Relaxed structures: R-3m MgCN2(01-12) on P4/nmm SnO(001)

5 cells of MgCN2(01-12) on 6 of SnO(001), with [4-3-11] along [120]; the film is strained by +4.7% and +0.6% in the plane and −1.4% along its normal. The learned potential PET-MAD placed the film on the substrate, for up to three pairs of terminations. DFT then relaxed up to 6 Å on each side of the interface, with the rest of the substrate held and the rest of the film rigid, and the same atoms of each slab alone.

The strained slab of R-3m MgCN2(01-12) alone (35 C, 35 Mg and 70 N atoms), relaxed in r2SCAN+rVV10:
140
Lattice="3.7972 7.5945 0 -7.5945 7.5945 0 0 0 30.24" pbc="T T F"
N 0.027 1.735 7.1
N -2.252 6.291 7.1
N 0.786 7.81 7.1
N -4.53 10.848 7.1
N -1.492 12.367 7.101
C -0.5 2.789 7.396
C -5.817 5.827 7.396
C -2.779 7.346 7.396
C 0.259 8.865 7.396
C -5.057 11.902 7.396
Mg -3.19 4.372 7.519
Mg -0.153 5.891 7.519
Mg 2.885 7.41 7.518
Mg -5.469 8.929 7.518
Mg -2.431 10.448 7.519
N -1.036 3.861 7.722
N 2.002 5.38 7.722
N -6.352 6.898 7.722
N -3.314 8.418 7.722
N -0.276 9.937 7.722
N -3.275 4.537 9.628
N -0.237 6.056 9.628
N 2.801 7.575 9.628
N -5.553 9.094 9.628
N -2.515 10.613 9.628
Mg -1.133 4.06 9.959
C -3.791 5.581 10.006
Mg 1.905 5.579 9.959
Mg -6.449 7.098 9.959
C -0.753 7.099 10.006
Mg -3.412 8.616 9.959
C 2.285 8.618 10.006
C -6.069 10.137 10.006
Mg -0.374 10.135 9.959
C -3.031 11.656 10.006
N -2.029 2.068 10.382
N 1.009 3.587 10.382
N -4.307 6.625 10.382
N -1.269 8.144 10.382
N -3.548 12.7 10.382
N -1.299 4.348 12.111
N 1.739 5.867 12.111
N -6.615 7.386 12.111
N -3.577 8.905 12.111
N -0.539 10.424 12.111
Mg -2.15 2.354 12.549
Mg 0.887 3.873 12.549
C -1.77 5.394 12.549
Mg -4.429 6.911 12.549
C 1.268 6.913 12.549
C -7.086 8.432 12.549
Mg -1.391 8.43 12.549
C -4.048 9.951 12.549
C -1.01 11.47 12.549
Mg -3.669 12.986 12.549
N 0.036 1.883 12.987
N -2.243 6.44 12.987
N 0.795 7.959 12.987
N -4.521 10.997 12.987
N -1.483 12.516 12.987
N -2.35 2.654 14.684
N 0.687 4.173 14.684
N -4.629 7.211 14.684
N -1.591 8.73 14.684
N -3.869 13.287 14.684
Mg -0.164 2.179 15.122
C -2.822 3.7 15.121
C 0.216 5.219 15.121
Mg -2.443 6.736 15.122
C 3.254 6.738 15.121
C -5.1 8.257 15.121
Mg 0.595 8.255 15.122
C -2.062 9.776 15.121
Mg -4.721 11.293 15.122
Mg -1.683 12.812 15.122
N -3.295 4.746 15.559
N -0.257 6.265 15.559
N 2.781 7.784 15.559
N -5.573 9.303 15.559
N -2.535 10.822 15.559
N -0.365 2.48 17.256
N -2.643 7.036 17.256
N 0.395 8.555 17.256
N -4.921 11.593 17.256
N -1.883 13.112 17.256
C -0.836 3.526 17.693
Mg -3.494 5.043 17.694
C 2.202 5.045 17.693
C -6.152 6.564 17.693
Mg -0.457 6.561 17.694
C -3.114 8.082 17.693
Mg 2.581 8.08 17.694
Mg -5.773 9.599 17.694
C -0.076 9.601 17.693
Mg -2.735 11.118 17.694
N -1.308 4.572 18.131
N 1.729 6.09 18.131
N -6.625 7.609 18.131
N -3.587 9.128 18.131
N -0.549 10.647 18.131
N -3.622 5.343 19.853
N -0.584 6.862 19.853
N 2.454 8.38 19.853
N -5.9 9.899 19.853
N -2.862 11.418 19.853
C 1.18 3.345 20.236
C -4.136 6.383 20.236
C -1.099 7.902 20.236
C 1.939 9.421 20.236
C -3.377 12.459 20.236
Mg -1.476 4.862 20.29
Mg 1.561 6.381 20.29
Mg -6.792 7.899 20.29
Mg -3.755 9.418 20.29
Mg -0.717 10.937 20.29
N -2.372 2.865 20.619
N 0.666 4.384 20.619
N -4.65 7.422 20.619
N -1.612 8.941 20.619
N -3.891 13.498 20.619
N -1.574 5.064 22.517
N 1.463 6.583 22.517
N -6.89 8.101 22.517
N -3.853 9.62 22.517
N -0.815 11.139 22.517
Mg -2.455 3.031 22.742
Mg 0.583 4.55 22.742
Mg -4.733 7.588 22.742
Mg -1.695 9.107 22.742
Mg -3.974 13.663 22.742
C 0.171 1.577 22.849
C -2.107 6.134 22.849
C 0.931 7.652 22.849
C -4.386 10.69 22.849
C -1.348 12.209 22.849
N -0.356 2.63 23.137
N -2.635 7.186 23.137
N 0.403 8.705 23.137
N -4.913 11.743 23.137
N -1.875 13.262 23.137
